Relaxed surfaces of In2Ge2O7 (C2/m)

Miller indices refer to the conventional cell with roughly a = 6.6 Å, b = 8.8 Å, c = 4.9 Å, beta = 102.5°. A slab's termination, or an adsorbate's site, needn't be the most stable one. Unless it was free, the lattice is the bulk crystal's, which may come from another functional.

A (110) slab (4 Ge, 4 In and 14 O atoms), relaxed in r2SCAN+rVV10:
22
Lattice="4.9361 0 0 0.711 5.4786 0 0 0 23.8904" pbc="T T F"
O 2.262 1.959 7.072
O 4.748 4.929 7.373
In 0.824 3.206 7.881
Ge 3.209 0.84 8.052
O 4.386 1.898 8.886
O 2.021 0.294 9.229
O 1.494 3.35 9.859
Ge 2.427 4.671 10.538
In 4.966 2.141 10.945
O 3.86 4.011 11.267
O 0.771 0.221 11.603
O 3.454 1.356 12.288
O 1.076 3.044 12.623
In 4.906 4.914 12.946
Ge 2.509 2.385 13.352
O 3.442 3.706 14.032
O 2.204 1.282 14.661
O 5.486 5.157 15.004
Ge 1.017 0.737 15.839
In 4.112 3.849 16.009
O 5.124 2.127 16.517
O 2.674 5.096 16.819

A (20-1) slab (16 Ge, 16 In and 56 O atoms), relaxed in r2SCAN+rVV10 with the first 34 atoms held:
88
Lattice="6.9186 0 0 -2.6631 13.5786 0 0 0 26.4228" pbc="T T F"
O 4.79 1.752 11.424
O 3.458 8.541 11.424
Ge 3.436 2.866 11.511
Ge 2.105 9.655 11.511
In -0.028 2.23 11.701
In 3.393 6.387 11.701
In -1.359 9.019 11.701
In 2.062 13.176 11.701
Ge -0.07 5.751 11.891
Ge -1.402 12.541 11.891
O 6.826 0.076 11.978
O 5.494 6.865 11.978
O -0.428 4.146 12.513
O 1.436 6.411 12.513
O -1.759 10.936 12.513
O 0.104 13.2 12.513
O 3.19 3.068 13.211
O 1.859 9.858 13.211
O -0.111 1.99 13.909
O 3.613 6.515 13.909
O -1.442 8.78 13.909
O 2.281 13.304 13.909
O -0.446 6.06 14.445
O -1.777 12.85 14.445
Ge 6.451 0.385 14.532
Ge 5.119 7.174 14.532
In -0.511 3.906 14.722
In 1.655 6.539 14.722
In -1.842 10.696 14.722
In 0.324 13.328 14.722
Ge 2.944 3.271 14.912
Ge 1.612 10.06 14.912
O 1.59 4.385 14.999
O 0.259 11.174 14.999
O 5.455 0.181 7.357
O 1.948 0.174 7.953
O 5.707 4.881 7.961
O 0.652 7.07 7.985
O 4.464 11.318 8.063
O 1.72 4.277 8.197
O 0.431 11.045 8.159
In 2.506 11.86 8.437
Ge 0.338 5.441 8.521
Ge -1.004 12.146 8.527
O 3.81 2.477 8.64
O 2.524 9.358 8.637
Ge 5.114 1.224 8.689
In 1.656 2.044 8.702
In 3.832 4.619 8.71
In 0.408 8.973 8.693
Ge 3.71 8.348 9.309
O -0.348 2.019 9.404
O 3.432 6.653 9.487
O -1.58 8.849 9.519
O 1.822 13.45 9.68
O 0.417 5.363 10.278
O -0.925 12.072 10.288
O 2.494 11.195 10.832
O 1.92 2.276 10.857
O 3.784 4.466 10.871
O 0.644 8.923 10.873
O 2.555 1.731 15.59
O 4.405 4.003 15.55
O 1.264 8.46 15.552
O 3.128 10.65 15.566
O 5.974 0.854 16.135
O 4.632 7.563 16.145
O 0.563 13.054 16.742
O -0.29 4.077 16.904
O 1.617 6.273 16.936
O -1.522 10.906 17.019
Ge 1.338 4.578 17.114
In 4.641 3.953 17.729
In 1.217 8.307 17.712
In 3.393 10.882 17.72
Ge -0.066 11.702 17.734
O 2.524 3.568 17.786
O 1.239 10.449 17.782
Ge 6.053 0.78 17.895
Ge 4.71 7.484 17.902
In 2.543 1.066 17.985
O 3.328 8.649 18.226
O 4.618 1.881 18.264
O 0.584 1.608 18.36
O 4.396 5.856 18.438
O -0.658 8.045 18.462
O 3.101 12.752 18.47
O -0.406 12.745 19.066

A (132) slab (12 Ge, 12 In and 42 O atoms), relaxed in r2SCAN+rVV10 with the first 22 atoms held:
66
Lattice="7.868 0 0 3.1497 10.4952 0 0 0 23.5095" pbc="T T F"
O 0.965 0.425 10.607
O 3.063 7.423 10.608
O 1.243 3.129 10.667
Ge 7.302 1.267 10.807
In 2.821 1.639 10.755
O 6.097 0.03 10.896
In 4.654 8.916 11.036
Ge 8.04 9.288 10.984
O 6.232 7.426 11.124
O 4.411 3.132 11.183
O 6.51 10.13 11.185
O 7.194 2.146 12.326
O 8.245 5.643 12.325
O 8.523 8.347 12.386
Ge 6.715 6.485 12.525
In 2.233 6.857 12.474
O 5.509 5.248 12.614
Ge 4.303 4.01 12.703
O 2.495 2.148 12.842
In 8.784 3.639 12.754
O 2.773 4.852 12.903
O 3.824 8.35 12.902
O 3.384 0.327 6.817
O 3.97 10.169 6.939
O 5.654 2.633 7.092
O 6.758 8.136 7.104
Ge 5.499 9.49 7.429
Ge 4.63 1.292 7.543
In 7.668 1.433 7.507
O 5.976 0.103 7.61
O 2.593 7.45 7.632
In 8.809 8.591 7.605
O 1.039 3.04 7.751
O 4.597 5.722 8.862
O 3.879 1.997 8.963
In 6.414 6.925 9.044
O 5.146 8.699 8.972
Ge 3.032 6.548 9.058
In 5.262 3.676 9.231
Ge 8.617 3.986 9.186
O 7.059 4.884 9.222
O 1.842 5.333 9.317
O 6.891 2.205 9.41
O 8.135 8.263 9.544
O 6.62 7.51 13.965
O 4.714 3.072 14.099
O 5.045 10.44 14.192
O 4.546 0.394 14.287
Ge 2.988 1.291 14.324
In 6.343 1.602 14.278
O 7.726 3.281 14.547
O 9.609 7.073 14.538
In 8.341 8.847 14.466
Ge 3.855 9.225 14.452
O 10.158 10.051 14.648
O 2.698 2.237 15.759
O 5.63 5.175 15.9
In 5.946 7.182 15.904
O 4.294 8.323 15.877
In 3.938 3.844 16.003
Ge 6.976 3.986 15.966
Ge 9.256 6.282 16.081
O 5.951 2.645 16.417
O 7.997 7.637 16.405
O 2.918 5.604 16.57
O 8.221 4.95 16.693

A (110) slab (6 Ge, 6 In and 21 O atoms), relaxed in r2SCAN+rVV10 with the first 15 atoms held:
33
Lattice="4.9361 0 0 0.711 5.4786 0 0 0 29.1372" pbc="T T F"
O 0.71 0.236 11.462
O 3.724 3.878 11.474
O 3.515 1.341 12.428
O 1.212 3.177 12.417
In 4.936 4.896 12.962
Ge 2.546 2.496 13.333
O 3.515 3.695 14.179
O 1.757 1.577 14.569
O 0.71 4.938 14.959
Ge 0.969 0.658 15.804
In 4.225 3.737 16.175
O 4.935 1.813 16.709
O 3.013 5.455 16.72
O 2.804 2.918 17.675
O 5.437 4.754 17.664
O 2.301 1.817 7.043
O 4.848 4.86 7.286
In 0.889 3.117 7.804
Ge 3.3 0.74 8.017
O 4.451 1.843 8.832
O 2.259 0.179 9.302
O 1.486 3.328 9.782
Ge 2.409 4.598 10.556
In 4.95 2.145 10.918
In 3.5 1.009 18.219
Ge 1.816 4.035 18.581
O 2.739 5.305 19.355
O 1.255 2.975 19.835
O 4 1.31 20.305
Ge 5.15 2.414 21.12
In 2.625 0.037 21.333
O 4.313 3.772 21.851
O 1.213 1.337 22.094
